Trigonal Ti6P from first principles

Ti6P was derived from Ti6N (P-31m; itself a constructed crystal) by replacing N by P.

Method
r2SCAN: meta-GGA DFT (our DFT code), gave the structure
HSE06: hybrid DFT (our DFT code), relaxed for itself
PBEsol: plane-wave DFT (our DFT code), relaxed for itself
PET-OMAD-S: machine-learned potential, relaxed for itself

Computing times, on virtual CPUs of a shared AMD EPYC server
Method | k-points | One run
r2SCAN (our DFT code) | 7×7×6 | 32 s on 1 CPU
PBEsol (our DFT code) | 7×7×6 | 16 s on 1 CPU
r2SCAN+rVV10 (VASP) | 7×7×6 | not given
MS0 (VASP) | 7×7×6 | not given
HSE06 (our DFT code) | 6×6×5 | 53 s on 2 CPUs
PET-OMAD-S | n/a | 1.1 s on 1 CPU
One run is the wall time to compute the 7-atom cell from scratch, at fixed geometry with those k-points, plus any analysis of its bands, orbitals and charges, which differs between methods.

The formation energy's elemental references include orthorhombic P. HSE06 tends to make a metal's bands too wide and its moments too large, so a GGA is often nearer to measurement. The density of states is a broadened average over interpolated bands, and can be 20% or more from the value at the Fermi level itself.

Structure
Trigonal, P-31m (No. 162), with a = 5.251 Å, c = 5.178 Å
P 1a (0, 0, 0)
Ti 6k (0, 0.3498, 0.286)

Properties
Formation energy (eV/atom): r2SCAN gives −0.270, HSE06 gives −0.303, PBEsol gives −0.245, PET-OMAD-S gives −0.243
Volume per atom (Å³): r2SCAN gives 17.66, HSE06 gives 17.46, PBEsol gives 17.12, PET-OMAD-S gives 17.16
Bulk modulus (GPa): HSE06 gives 119, PBEsol gives 111, PET-OMAD-S gives 108
Density of states at E_F (states/eV per atom): r2SCAN gives 0.58, HSE06 gives 0.39, PBEsol gives 0.70
Shear modulus (GPa): HSE06 gives 73, PBEsol gives 55, PET-OMAD-S gives 42
Debye temperature from elasticity (K): HSE06 gives 524, PBEsol gives 456, PET-OMAD-S gives 400
Highest phonon at Γ (cm⁻¹): r2SCAN gives 471, HSE06 gives 478, PBEsol gives 479, PET-OMAD-S gives 492

It has no band gap in r2SCAN, and the states at the Fermi level are mainly Ti d. It has none in HSE06 either. The tight-binding model GFN1-xTB has no result, as it relaxes the crystal to another structure.

Stability
At 0 K, r2SCAN finds no imaginary vibration at the zone centre.